Relaxed structures from a DFT study of the reaction Si-N + H2O → Si-OH + H-N of one molecule with one Si-N bond in amorphous Si4O5N2

They can include metastable forms, forms that only their symmetry keeps from distorting, and reference structures, such as a clean host or a free molecule. Many lattices were held, and may come from another functional. Learned potentials proposed many of the starting structures, and made any amorphous part.

A cell of the film with the gas or its products, at a minimum along the reaction's path (2 H, 20 N, 51 O and 40 Si atoms), relaxed in r2SCAN+rVV10:
113
Lattice="11.6314 -0.2561 0.1706 -0.2457 10.8403 -0.216 0.1691 -0.2202 11.2723" pbc="T T T"
Si 8.378 3.261 0.075
O 3.511 6.405 0.068
O 6.854 9.899 0.206
N 11.222 9.086 0.492
N 8.344 8.063 0.673
O 5.195 0.911 0.839
O 7.759 4.639 0.774
O 10.675 0.737 0.944
O 2.038 8.253 0.88
O 5.276 4.961 1.034
N 2.587 1.832 1.256
O 8.976 2.546 1.43
Si 9.849 8.45 1.354
Si 3.018 7.103 1.453
Si 0.619 8.686 1.529
Si 7.617 9.433 1.602
O 0.117 3.019 1.837
Si 4.057 1.285 1.927
Si 6.662 4.946 1.879
Si 10.354 1.899 2.003
N 10.881 7.392 2.218
O 4.287 7.561 2.39
N 9.093 9.662 2.417
Si 1.561 2.564 2.457
O 2.082 6.28 2.469
O 6.681 6.408 2.598
O 6.457 9.676 2.689
O 4.499 2.548 2.827
N 1.026 9.567 2.895
O 3.742 0.061 2.985
O 6.723 3.863 3.074
O 2.073 3.873 3.277
Si 5.358 6.891 3.413
N 10.198 1.344 3.612
Si 1.477 5.317 3.61
O 6.603 1.348 3.676
N 1.428 1.374 3.69
Si 5.8 2.733 3.741
O 11.48 5.139 3.659
Si 10.693 6.566 3.691
Si 2.329 -0.101 3.774
Si 9.619 -0.248 4.039
Si 6.723 -0.167 4.176
O 4.674 5.604 4.181
O 9.154 6.279 4.164
Si 0.32 9.387 4.468
O 5.927 7.838 4.593
Si 11.556 1.116 4.684
N 10.741 10.32 4.85
N 11.524 7.518 4.893
O 5.242 10.285 4.912
N 8.206 -0.267 5.034
O 1.753 5.838 5.152
N 1.807 10.058 5.184
N 5.363 3.181 5.344
Si 5.375 4.925 5.494
O 6.891 5.488 5.49
Si 8.46 5.775 5.548
Si 5.304 8.85 5.668
O 0.073 2.367 5.783
Si 0.791 6.921 5.911
O 9.138 4.373 5.989
O 3.819 8.403 5.989
Si 8.169 0.568 6.539
O 9.073 1.892 6.487
Si 2.518 9.217 6.504
O 6.701 1.205 6.729
Si 5.369 2.124 6.72
O 8.759 6.847 6.729
O 4.645 5.421 6.852
O 1.52 7.994 6.869
O 11.289 6.04 7.044
O 6.162 8.978 7.015
O 4.215 1.022 7.074
Si 9.028 3.341 7.205
Si 11.541 2.031 7.56
Si 10.062 6.921 7.693
O 10.352 8.524 7.829
N 8.299 10.488 7.75
O 11.131 0.475 7.9
O 2.921 9.914 7.936
O 1.307 2.727 8.075
N 5.289 3.121 8.066
N 10.42 3.229 8.177
Si 9.945 10.072 8.21
O 7.844 3.724 8.262
Si 4.505 4.63 8.266
Si 6.835 9.689 8.306
Si 4.22 0.254 8.545
O 2.957 4.695 8.67
O 9.853 5.982 9.023
N 5.855 -0.119 9.219
Si 6.496 3.526 9.202
Si 1.682 3.867 9.185
O 7.42 8.465 9.225
H 9.687 2.118 9.428
Si 10.539 4.523 9.376
O 0.494 4.926 9.472
N 5.574 4.988 9.573
O 10.167 10.109 9.805
H 8.621 1.006 9.86
N 3.911 1.19 9.963
O 9.228 1.684 10.203
O 1.299 0.426 10.482
Si 5.618 1.087 10.535
N 6.808 2.436 10.502
O 1.956 3.045 10.533
O 9.743 3.939 10.63
Si 2.466 1.532 10.84
Si 7.286 8.165 10.8
Si 5.219 5.753 11.043
Si 11.282 10.356 10.965
O 6.092 7.126 11.081

A cell of the film with the gas or its products, at a minimum along the reaction's path (2 H, 20 N, 51 O and 40 Si atoms), relaxed in r2SCAN+rVV10:
113
Lattice="11.6314 -0.2561 0.1706 -0.2457 10.8403 -0.216 0.1691 -0.2202 11.2723" pbc="T T T"
O 3.51 6.403 0.048
Si 8.281 3.197 0.081
O 6.799 9.872 0.222
N 11.236 9.146 0.513
O 7.787 4.658 0.741
N 8.361 8.088 0.651
O 10.617 0.832 0.835
O 5.243 0.974 0.804
O 2.027 8.239 0.843
O 5.296 4.964 0.986
N 2.636 1.862 1.247
Si 9.853 8.487 1.349
Si 3.015 7.101 1.432
O 9.007 2.65 1.493
Si 0.633 8.694 1.523
Si 7.604 9.435 1.596
O 0.166 3.012 1.813
Si 6.679 4.974 1.838
Si 4.104 1.303 1.907
Si 10.373 1.959 2.01
N 10.884 7.425 2.21
O 4.282 7.578 2.36
N 9.089 9.701 2.391
Si 1.609 2.575 2.452
O 2.084 6.285 2.46
O 6.678 6.435 2.563
O 6.462 9.684 2.698
O 4.527 2.557 2.825
O 3.785 0.064 2.948
N 1.078 9.554 2.886
O 6.741 3.892 3.037
O 2.076 3.887 3.293
Si 5.355 6.91 3.385
N 10.247 1.344 3.59
O 11.473 5.161 3.641
Si 1.472 5.333 3.609
N 1.47 1.364 3.658
O 6.64 1.368 3.664
Si 5.837 2.758 3.723
Si 10.692 6.593 3.684
Si 2.377 -0.105 3.752
Si 9.637 -0.233 4.027
O 4.67 5.619 4.14
O 9.144 6.343 4.148
Si 6.742 -0.148 4.172
Si 0.354 9.39 4.453
O 5.914 7.859 4.568
Si 11.604 1.106 4.663
N -0.098 7.787 4.718
N 10.771 10.317 4.816
O 5.259 10.31 4.909
N 8.226 -0.261 5.026
O 1.74 5.852 5.153
N 1.839 10.067 5.167
N 5.39 3.207 5.318
Si 5.362 4.951 5.465
O 6.863 5.55 5.477
Si 8.441 5.802 5.518
Si 5.322 8.871 5.66
O 0.14 2.348 5.757
O 9.094 4.37 5.871
Si 0.787 6.939 5.92
O 3.843 8.425 6.01
O 9.098 1.899 6.411
Si 8.184 0.592 6.523
Si 2.534 9.237 6.502
O 6.72 1.239 6.714
Si 5.38 2.15 6.693
O 8.759 6.826 6.737
O 4.587 5.433 6.803
O 1.527 8.021 6.861
O 4.233 1.036 7.044
O 6.2 9.002 6.997
Si 9.036 3.358 7.114
O 11.296 6.069 7.069
Si 11.531 2.043 7.529
Si 10.043 6.898 7.727
O 11.137 0.469 7.845
O 10.315 8.511 7.878
O 2.925 9.947 7.932
N 8.559 -0.306 7.971
N 5.26 3.155 8.028
N 10.458 3.306 8.01
O 1.281 2.696 8.114
O 7.829 3.74 8.156
Si 4.451 4.653 8.225
Si 9.958 10.088 8.191
Si 6.848 9.722 8.298
Si 4.234 0.285 8.523
O 2.9 4.715 8.636
O 9.816 5.924 9.034
Si 6.491 3.599 9.124
N 5.871 -0.078 9.195
Si 1.645 3.868 9.192
O 7.433 8.501 9.221
Si 10.477 4.427 9.326
O 0.415 4.862 9.527
N 5.545 5.046 9.503
H 8.628 1.046 9.759
O 10.224 10.175 9.787
N 3.93 1.229 9.935
N 6.764 2.542 10.449
O 1.347 0.458 10.504
Si 5.634 1.15 10.493
O 1.997 3.084 10.545
O 9.63 3.673 10.457
O 8.775 1.261 10.698
Si 2.512 1.577 10.836
Si 7.283 8.171 10.79
Si 5.215 5.76 11.002
H 9.597 0.839 11.06
O 6.107 7.116 11.06
Si 11.583 -0.454 11.172

A cell of the film with the gas or its products, at a minimum along the reaction's path (2 H, 20 N, 51 O and 40 Si atoms), relaxed in r2SCAN+rVV10:
113
Lattice="11.6314 -0.2561 0.1706 -0.2457 10.8403 -0.216 0.1691 -0.2202 11.2723" pbc="T T T"
O 3.541 6.32 0.029
O 6.844 9.88 0.227
Si 9.145 3.808 0.48
N 11.167 9.2 0.516
O 5.037 0.557 0.669
N 8.342 8.066 0.678
O 7.985 4.883 0.767
O 1.99 8.166 0.786
O 5.443 4.898 0.874
O 10.409 0.878 1.043
N 2.619 1.733 1.232
Si 3.013 7.055 1.379
Si 9.837 8.455 1.364
Si 0.607 8.685 1.452
Si 7.626 9.429 1.614
Si 4.081 1.109 1.831
Si 6.759 4.99 1.799
O 0.348 2.916 1.878
O 9.499 3.207 1.923
N 10.891 7.353 2.142
Si 10.521 1.992 2.207
O 4.279 7.565 2.296
O 2.136 6.222 2.438
Si 1.748 2.48 2.534
O 6.688 6.432 2.531
N 9.101 9.642 2.461
O 4.646 2.405 2.61
O 6.478 9.655 2.714
N 1.036 9.545 2.82
O 6.792 3.827 2.917
O 3.787 -0.037 2.97
O 2.24 3.823 3.309
Si 5.343 6.887 3.32
O 11.548 5.051 3.544
Si 2.132 10.648 3.54
O 6.71 1.323 3.643
Si 5.872 2.69 3.599
Si 1.543 5.244 3.57
Si 10.741 6.472 3.601
N 10.322 1.316 3.736
N 1.554 1.324 3.793
O 4.686 5.56 4.034
Si 9.683 -0.274 4.086
O 9.231 6.14 4.143
Si 6.784 -0.183 4.195
Si 0.35 9.296 4.393
O 5.89 7.794 4.527
Si 0.038 1.296 4.63
N -0.063 7.682 4.622
N 10.81 10.235 4.881
O 5.287 10.252 4.911
N 8.261 -0.255 5.062
O 1.727 5.73 5.137
N 1.842 9.914 5.105
N 5.352 3.147 5.179
Si 5.407 4.892 5.342
O 6.932 5.427 5.331
Si 8.488 5.726 5.536
Si 5.325 8.796 5.635
O 0.125 2.282 5.908
Si 0.759 6.83 5.861
O 3.854 8.358 6.023
O 9.092 4.36 6.153
Si 2.488 9.098 6.439
Si 8.164 0.582 6.569
O 6.679 1.211 6.65
O 9.102 1.885 6.616
Si 5.33 2.098 6.579
O 4.719 5.468 6.692
O 8.728 6.871 6.674
O 1.518 7.87 6.818
O 4.156 1.006 6.946
O 6.243 8.841 6.939
O 11.203 6.055 6.985
Si 9.039 3.319 7.368
Si 11.523 1.996 7.69
Si 10.006 6.954 7.679
O 2.722 9.897 7.829
N 8.206 10.484 7.766
N 5.268 3.143 7.874
O 10.263 8.548 7.939
O 11.069 0.453 8.007
Si 4.564 4.67 8.093
O 1.322 2.651 8.169
N 10.456 3.262 8.313
Si 6.761 9.628 8.256
Si 9.819 10.104 8.314
Si 4.048 0.2 8.387
O 7.845 3.581 8.443
O 3.026 4.679 8.475
N 5.391 10.535 8.857
O 9.865 5.99 9.008
Si 6.368 3.413 9.135
Si 1.796 3.894 9.118
O 0.721 5.093 9.196
O 7.39 8.465 9.224
Si 10.758 4.648 9.358
N 5.573 4.955 9.463
N 3.683 1.06 9.834
O 9.956 10.23 9.92
H 9.252 2.244 9.962
N 6.311 2.207 10.323
Si 5.322 0.822 10.388
O 2.074 3.166 10.535
O 1.042 0.649 10.558
Si 2.367 1.577 10.825
H 7.214 2.079 10.799
Si 7.28 8.168 10.8
O 8.884 2.293 10.858
O 10.453 4.336 10.919
Si 5.252 5.715 10.942
O 6.099 7.097 11.022
Si 11.325 -0.338 11.281

A cell of the film after the reaction (2 H, 20 N, 51 O and 40 Si atoms), relaxed in r2SCAN+rVV10:
113
Lattice="11.6314 -0.2561 0.1706 -0.2457 10.8403 -0.216 0.1691 -0.2202 11.2723" pbc="T T T"
O 3.525 6.345 0.019
O 6.857 9.892 0.228
Si 9.105 3.779 0.492
N 11.154 9.226 0.535
O 5.05 0.56 0.664
O 7.937 4.852 0.738
N 8.333 8.065 0.689
O 1.979 8.178 0.784
O 5.402 4.912 0.871
O 10.34 0.925 1.003
N 2.629 1.721 1.23
Si 3.004 7.067 1.378
Si 9.827 8.461 1.374
Si 0.6 8.694 1.457
Si 7.618 9.43 1.623
Si 4.09 1.096 1.828
Si 6.725 4.985 1.785
O 0.362 2.883 1.857
O 9.526 3.244 1.948
N 10.884 7.361 2.144
Si 10.524 2.01 2.221
O 4.276 7.574 2.289
O 2.13 6.232 2.439
Si 1.762 2.47 2.531
O 6.675 6.429 2.516
N 9.093 9.652 2.466
O 4.637 2.392 2.619
O 6.469 9.666 2.716
N 1.037 9.545 2.824
O 6.774 3.826 2.907
O 3.793 -0.053 2.965
O 2.234 3.827 3.293
Si 5.339 6.892 3.313
O 11.542 5.051 3.529
Si 2.139 10.641 3.542
O 6.71 1.33 3.65
Si 5.864 2.692 3.603
Si 1.535 5.246 3.565
Si 10.735 6.471 3.601
N 10.338 1.31 3.733
N 1.567 1.32 3.794
O 4.678 5.569 4.03
Si 9.683 -0.271 4.095
O 9.227 6.146 4.149
Si 6.782 -0.175 4.202
Si 0.352 9.293 4.397
O 5.901 7.802 4.514
Si 0.052 1.29 4.637
N -0.061 7.678 4.619
N 10.812 10.233 4.884
O 5.288 10.253 4.919
N 8.261 -0.246 5.067
O 1.716 5.723 5.134
N 1.844 9.91 5.106
N 5.344 3.156 5.178
Si 5.397 4.901 5.341
O 6.92 5.443 5.329
Si 8.479 5.728 5.542
Si 5.327 8.79 5.63
O 0.136 2.273 5.913
Si 0.752 6.824 5.863
O 3.852 8.34 5.992
O 9.066 4.354 6.146
Si 2.495 9.084 6.432
Si 8.159 0.593 6.576
O 6.674 1.223 6.649
O 9.102 1.888 6.624
Si 5.321 2.108 6.58
O 4.697 5.478 6.684
O 8.724 6.873 6.681
O 1.52 7.864 6.815
O 4.152 1.008 6.945
O 6.226 8.832 6.947
O 11.196 6.063 6.992
Si 9.032 3.325 7.379
Si 11.512 2.008 7.695
Si 10 6.956 7.692
O 2.743 9.877 7.822
N 8.198 10.479 7.761
N 5.251 3.158 7.869
O 11.063 0.458 8.011
O 10.256 8.552 7.962
Si 4.541 4.682 8.087
O 1.31 2.649 8.192
N 10.474 3.298 8.269
Si 6.755 9.627 8.255
Si 9.809 10.114 8.315
Si 4.05 0.196 8.383
O 7.833 3.607 8.441
O 3.001 4.691 8.466
O 9.861 5.993 9.021
N 5.64 -0.296 9.072
Si 6.357 3.432 9.124
Si 1.784 3.9 9.131
O 0.702 5.089 9.244
O 7.386 8.468 9.229
Si 10.737 4.631 9.361
N 5.553 4.975 9.453
N 3.672 1.047 9.832
O 9.936 10.254 9.929
N 6.271 2.239 10.321
Si 5.314 0.836 10.382
O 2.097 3.174 10.544
O 1.027 0.671 10.578
Si 2.371 1.582 10.828
H 7.174 2.12 10.804
Si 7.276 8.172 10.804
O 8.8 2.249 10.911
O 10.398 4.293 10.908
Si 5.232 5.729 10.932
O 6.091 7.107 11.028
H 9.251 1.42 11.156
Si 11.318 -0.327 11.283

A cell of the film with the gas or its products, at a minimum along the reaction's path (2 H, 20 N, 51 O and 40 Si atoms), relaxed in r2SCAN+rVV10:
113
Lattice="11.5754 -0.0399 0.2041 -0.0436 11.2367 -0.0769 0.205 -0.0752 11.602" pbc="T T T"
N 1.175 5.161 0.241
Si 11.541 6.338 0.233
O 4.841 6.012 0.336
O 0.731 7.807 0.322
O 3.259 8.784 0.283
O 8.975 8.04 0.417
O 8.989 1.286 0.529
Si 10.465 0.55 0.685
H 8.73 4.525 0.665
O 6.363 1.008 1.009
H 8.972 3.012 1.093
Si 2.027 8.31 1.211
O 8.949 3.944 1.409
O 6.12 8.788 1.353
N 10.364 6.06 1.5
Si 2.487 0.091 1.76
Si 4.169 6.013 1.825
Si 1.816 5.385 1.895
N 2.671 6.894 1.944
Si 9.511 7.525 1.863
O 11.207 3.085 2.007
N 1.554 9.813 2.002
O 4.028 11.088 2.016
N 3.28 4.478 2.169
N 11.044 0.369 2.297
Si 5.364 0.829 2.291
N 1.982 1.635 2.447
O 10.537 8.726 2.38
Si 10.582 4.575 2.476
Si 6.46 7.864 2.645
Si 0.259 1.874 2.682
O 4.716 2.256 2.714
O 5.378 6.633 2.73
Si 11.509 9.991 2.731
N 8.137 7.34 2.87
Si 3.229 2.896 2.95
N 0.568 5.261 3.039
O 6.24 0.139 3.442
O 9.706 4.275 3.847
N 6.541 8.749 4.139
O 11.596 10.099 4.347
N 11.478 2.3 4.521
Si 8.086 8.022 4.467
N 2.792 3.076 4.606
O 9.135 9.227 4.601
Si 6.277 10.353 4.614
Si 0.534 5.807 4.659
O 8.724 1.952 4.81
Si 9.925 3.055 4.891
Si 1.169 3.002 5.255
O 10.629 6.478 5.26
Si 10.366 9.934 5.356
N 1.37 7.092 5.464
O 0.719 4.519 5.632
O 4.992 10.43 5.589
O 7.423 11.004 5.574
O 8.126 6.993 5.708
Si 8.592 0.841 6.01
O 10.029 0.101 6.069
O 4.596 1.699 6.126
Si 3.358 2.72 6.201
Si 11.362 7.462 6.354
O 9.883 3.539 6.453
O 10.743 8.926 6.532
N 1.737 2.295 6.72
Si 4.85 0.285 6.843
Si 1.908 7.192 7.095
O 2.616 8.632 7.171
O 3.845 3.858 7.25
Si 8.028 6.669 7.283
N 8.463 1.54 7.565
O 7.229 5.285 7.55
O 3.483 11.068 7.551
O 2.855 6.114 7.76
N 0.308 7.224 7.77
O 6.04 0.401 7.943
Si 9.602 2.808 7.889
O 7.15 7.877 7.876
O 9.42 6.58 8.107
Si 3.449 9.569 8.13
Si 1.074 2.448 8.294
O 4.975 9.064 8.305
O 6.36 2.951 8.434
Si 3.037 4.657 8.405
Si 7.058 1.488 8.544
O 11.018 2.313 8.474
Si 7.256 4.248 8.795
Si 5.929 7.934 8.905
O 8.822 3.773 8.963
N 1.586 3.928 9.025
Si 10.596 7.205 9.08
O 1.688 1.237 9.218
O 5.084 6.598 9.174
O 9.914 8.604 9.637
O 2.828 9.62 9.598
N 3.717 4.664 9.995
O 7.42 1.292 10.117
O 6.621 4.832 10.174
Si 5.126 5.503 10.386
O 11.028 6.314 10.381
O 6.565 8.126 10.381
Si 2.213 4.117 10.665
Si 1.759 1.274 10.835
Si 9.373 9.237 11.04
Si 3.567 10.029 10.966
O 5.19 10.258 10.973
N 7.913 10.171 11.236
O 2.412 2.668 11.342
Si 6.445 9.311 11.449
Si 7.764 0.618 11.543
O 11.763 1.301 11.461
N 2.687 0.094 11.627
O 10.534 10.239 11.557

A cell of the film after the reaction (2 H, 20 N, 51 O and 40 Si atoms), relaxed in r2SCAN+rVV10:
113
Lattice="11.5754 -0.0399 0.2041 -0.0436 11.2367 -0.0769 0.205 -0.0752 11.602" pbc="T T T"
N 1.165 5.171 0.208
O 4.818 5.971 0.336
O 0.744 7.821 0.333
O 3.273 8.772 0.284
O 8.934 8.096 0.402
O 9 1.256 0.558
Si 10.474 0.537 0.7
H 9.512 5.704 0.781
O 6.379 0.988 1.037
Si 2.054 8.3 1.227
H 9.023 3.083 1.257
O 6.119 8.813 1.334
O 9.177 4.027 1.405
N 10.27 6.109 1.364
Si 2.527 0.059 1.772
Si 4.15 5.985 1.825
Si 1.773 5.374 1.882
N 2.66 6.87 1.943
Si 9.471 7.633 1.854
O 11.338 3.018 2.048
N 1.59 9.787 2.033
O 4.067 11.061 2.022
N 3.233 4.459 2.182
N 11.067 0.322 2.308
Si 5.382 0.827 2.313
Si 10.474 4.415 2.415
O 10.577 8.705 2.386
N 2.02 1.575 2.481
Si 6.429 7.883 2.627
Si 0.302 1.802 2.721
O 4.72 2.256 2.712
O 5.358 6.644 2.712
Si 11.548 9.975 2.756
N 0.447 5.336 2.937
N 8.119 7.373 2.85
Si 3.226 2.869 2.961
O 6.243 0.17 3.495
O 9.748 4.191 3.897
N 6.513 8.759 4.127
O 11.604 10.063 4.374
Si 8.06 8.044 4.454
N 11.495 2.2 4.558
N 2.794 3.049 4.616
Si 0.457 5.794 4.587
O 9.121 9.247 4.552
Si 6.261 10.354 4.642
O 8.721 1.895 4.852
Si 9.948 2.971 4.926
O 10.564 6.444 5.246
Si 1.167 2.972 5.258
N 1.312 7.071 5.416
Si 10.347 9.913 5.356
O 0.698 4.501 5.538
O 4.976 10.418 5.617
O 7.413 10.956 5.627
O 8.097 7.02 5.694
O 10.027 0.064 6.108
Si 8.584 0.796 6.059
O 4.585 1.681 6.152
Si 3.354 2.708 6.214
Si 11.315 7.422 6.327
O 9.925 3.457 6.486
O 10.664 8.871 6.519
N 1.728 2.3 6.737
Si 4.831 0.27 6.876
Si 1.878 7.175 7.041
O 2.593 8.611 7.143
O 3.845 3.85 7.253
Si 8.001 6.67 7.264
O 7.226 5.275 7.523
N 8.46 1.493 7.613
O 3.45 11.05 7.561
O 2.821 6.093 7.713
N 0.289 7.211 7.736
Si 9.605 2.762 7.927
O 7.114 7.865 7.866
O 6.012 0.394 7.985
O 9.396 6.592 8.086
Si 3.415 9.543 8.121
Si 1.067 2.429 8.313
O 4.947 9.057 8.293
O 6.358 2.949 8.411
Si 3.019 4.652 8.391
O 11.014 2.264 8.531
Si 7.04 1.484 8.571
Si 7.254 4.244 8.778
Si 5.902 7.931 8.902
O 8.818 3.768 8.95
N 1.57 3.92 9.022
Si 10.578 7.226 9.038
O 1.709 1.231 9.236
O 5.037 6.613 9.187
O 9.9 8.62 9.608
O 2.802 9.582 9.597
N 3.7 4.659 9.978
O 6.601 4.843 10.138
O 7.393 1.337 10.151
O 11.034 6.349 10.343
Si 5.11 5.493 10.377
O 6.557 8.13 10.37
Si 2.207 4.104 10.652
Si 1.767 1.265 10.855
O 5.178 10.261 10.943
Si 9.358 9.274 11
Si 3.56 10.013 10.953
N 7.901 10.197 11.188
O 0.199 1.32 11.271
O 2.41 2.668 11.355
Si 6.441 9.33 11.423
O 10.538 10.231 11.548
N 2.695 0.076 11.639
Si 7.774 0.641 11.556
Si 0.223 6.34 11.556

A cell of the film with the gas or its products, at a minimum along the reaction's path (2 H, 20 N, 51 O and 40 Si atoms), relaxed in r2SCAN+rVV10:
113
Lattice="11.6007 0.2662 -0.1371 0.2662 11.3805 0.1104 -0.1371 0.1104 11.2703" pbc="T T T"
O 8.288 3.043 0.336
H 1.811 8.705 0.304
N 5.712 3.999 0.496
O 10.569 6.405 0.546
Si 4.742 7.81 0.496
Si 4.101 3.327 0.638
O 5.858 6.654 0.629
O 3.007 4.514 0.709
O 3.305 7.114 0.788
Si 2.215 5.913 0.861
O 1.168 8.915 0.996
O 9.979 9.17 1.027
Si 4.352 10.612 1.147
Si 7.111 3.469 1.375
O 4.731 9.079 1.493
N 0.111 0.631 1.593
N 8.992 11.575 1.702
H 1.584 8.602 1.813
O 2.974 11.131 1.798
O 5.521 11.505 1.775
O 4.047 2.488 2.014
Si 11.077 5.974 2.001
Si 10.197 0.898 2.22
O 10.713 4.394 2.232
N 1.217 5.909 2.318
Si 9.359 10.009 2.258
N 6.649 2.199 2.392
O 8.002 4.43 2.388
Si 1.458 0.087 2.604
Si 5.149 1.446 2.599
Si 7.873 1.122 2.861
Si 9.39 3.838 3.029
O 10.15 6.833 3
N 9.381 2.116 3.055
O 10.637 10.747 3.232
N 8.676 9.089 3.495
O 1.449 10.096 3.608
O 1.764 1.241 3.676
O 2.13 3.823 3.821
Si 1.737 5.386 3.909
O 4.567 1.02 4.031
O 6.21 8.655 4.045
Si 9.677 7.872 4.126
N 7.496 11.491 4.064
Si 7.306 9.905 4.356
Si 11.709 10.104 4.351
O 9.616 4.403 4.534
O 3.015 6.202 4.516
Si 1.841 2.488 4.702
N 11.203 8.534 4.772
N 0.433 5.558 5.077
Si 11.034 4.448 5.315
O 8.903 7.135 5.327
N 0.339 2.706 5.462
O 11.612 11.18 5.535
Si 4.201 0.968 5.574
Si 5.839 8.424 5.628
O 4.263 8.18 5.781
N 3.076 2.246 5.905
Si 3.283 6.927 5.964
Si 0.328 7.06 5.97
N 6.711 9.827 6.049
O 3.586 11.022 6.09
O 1.831 7.527 6.389
O 5.512 0.948 6.537
O 6.563 7.199 6.452
Si 8.149 7.161 6.778
N 10.723 4.285 7
O 3.916 5.925 7.071
Si 11.626 11.223 7.15
Si 0.028 2.576 7.17
Si 6.687 11.07 7.19
N 10.998 7.148 7.263
O 11.025 1.381 7.476
Si 2.885 2.485 7.601
O 8.708 8.434 7.649
Si 3.066 10.9 7.628
N 8.592 5.81 7.705
O 10.704 10.033 7.708
O 1.508 10.551 7.742
O 8.186 11.537 7.7
O 6.211 4.596 7.868
Si 10.298 5.646 7.868
O 1.372 2.917 7.999
Si 10.281 8.519 8.098
O 3.865 3.595 8.193
Si 4.657 4.983 8.162
O 3.863 9.695 8.33
N 3.11 0.982 8.397
Si 7.62 4.815 8.661
N 6.278 10.642 8.88
O 8.488 3.482 9.025
Si 7.863 11.193 9.288
O 10.719 5.565 9.423
Si 4.864 9.989 9.576
O 4.638 5.631 9.671
N 10.654 8.298 9.784
O 7.778 1.17 10.017
O 8.741 10.069 10.033
Si 2.913 1.019 10.111
O 7.233 5.53 10.089
Si 8.712 2.456 10.275
O 4.957 8.541 10.306
Si 11.157 6.771 10.41
O 1.313 0.986 10.499
O 10.291 2.07 10.524
O 11.155 10.924 10.576
O 3.541 2.392 10.729
Si 10.149 9.657 10.731
N 4.042 10.994 10.741
Si 5.797 5.539 10.834
O 1.141 6.309 10.84
Si 11.446 0.983 10.974

A cell of the film after the reaction (2 H, 20 N, 51 O and 40 Si atoms), relaxed in r2SCAN+rVV10:
113
Lattice="11.6007 0.2662 -0.1371 0.2662 11.3805 0.1104 -0.1371 0.1104 11.2703" pbc="T T T"
O 3.296 7.177 0.176
O 8.369 3.112 0.321
O 9.982 6.38 0.315
Si 4.764 7.855 0.282
Si 4.153 3.33 0.528
N 5.76 4.012 0.475
O 3.045 4.502 0.497
O 5.83 6.691 0.624
Si 2.402 5.955 0.75
O 9.922 9.233 0.965
Si 4.311 10.583 1.089
Si 7.143 3.477 1.335
O 4.619 9.023 1.388
N 8.71 0.27 1.558
N 0.125 0.677 1.568
O 2.898 11.066 1.694
O 5.468 11.431 1.806
O 4.041 2.461 1.884
Si 10.408 6.281 1.869
O 10.627 4.664 2.15
O 11.555 7.387 2.093
Si 10.198 0.952 2.172
Si 9.318 10.08 2.205
N 6.645 2.189 2.288
O 7.965 4.439 2.389
H 0.907 6.913 2.375
Si 5.147 1.449 2.519
N 2.321 6.206 2.488
H 2.934 6.994 2.715
Si 1.712 11.438 2.681
Si 7.887 1.192 2.848
N 9.412 2.197 2.995
Si 9.404 3.925 2.983
O 9.337 6.774 2.963
O 10.62 10.783 3.156
N 8.591 9.242 3.465
O 1.406 10.047 3.525
O 1.804 1.185 3.655
O 2.135 3.78 3.7
N 7.234 0.247 3.993
O 4.584 1.13 3.981
Si 2.023 5.358 3.99
Si 9.449 7.924 4.091
O 6.157 8.771 4.084
Si 11.652 10.056 4.252
Si 7.263 10.035 4.355
O 9.664 4.448 4.495
Si 1.862 2.47 4.634
N 11.068 8.499 4.648
N 0.526 5.588 4.945
O 3.231 5.937 4.907
Si 11.108 4.492 5.221
N 0.365 2.724 5.384
O 8.757 7.291 5.381
Si 4.258 1.059 5.527
O 11.594 11.113 5.459
Si 5.817 8.544 5.679
N 3.085 2.29 5.849
Si 0.297 7.087 5.837
O 4.237 8.265 5.797
O 3.7 11.076 6.036
Si 3.296 7.009 6.125
N 6.723 9.945 6.053
O 1.788 7.633 6.236
O 5.568 1.101 6.487
O 6.508 7.351 6.589
N 10.765 4.335 6.909
Si 8.105 7.268 6.861
Si 0.039 2.6 7.091
Si 6.743 11.226 7.142
Si 11.673 11.227 7.066
N 11.005 7.178 7.169
O 11.057 1.389 7.373
O 3.886 6.207 7.387
O 7.985 0.299 7.531
Si 2.895 2.538 7.543
O 1.578 10.597 7.616
Si 3.136 10.947 7.555
N 8.605 5.871 7.698
O 8.741 8.501 7.727
O 10.791 10.047 7.705
Si 10.32 5.681 7.793
O 1.373 2.932 7.941
O 6.214 4.678 7.882
O 3.85 3.694 8.083
Si 10.341 8.536 8.08
Si 4.663 5.063 8.217
N 3.148 1.03 8.33
O 3.94 9.757 8.282
Si 7.64 4.877 8.659
N 6.341 10.792 8.82
O 8.532 3.55 9.006
Si 7.926 11.314 9.224
O 10.8 5.588 9.333
Si 4.961 10.085 9.506
O 4.662 5.607 9.745
N 10.701 8.305 9.776
O 8.859 10.219 9.938
Si 2.96 1.046 10.041
O 7.77 1.269 9.995
O 7.266 5.583 10.094
Si 8.755 2.514 10.249
O 5.219 8.649 10.211
O 1.365 1.042 10.466
O 10.317 2.031 10.457
Si 10.988 6.733 10.46
O 3.644 2.41 10.598
Si 10.19 9.691 10.683
O 11.323 10.863 10.653
N 4.085 11.026 10.685
Si 5.845 5.562 10.859
Si -0.094 0.733 11.085
O 0.852 6.172 11.249
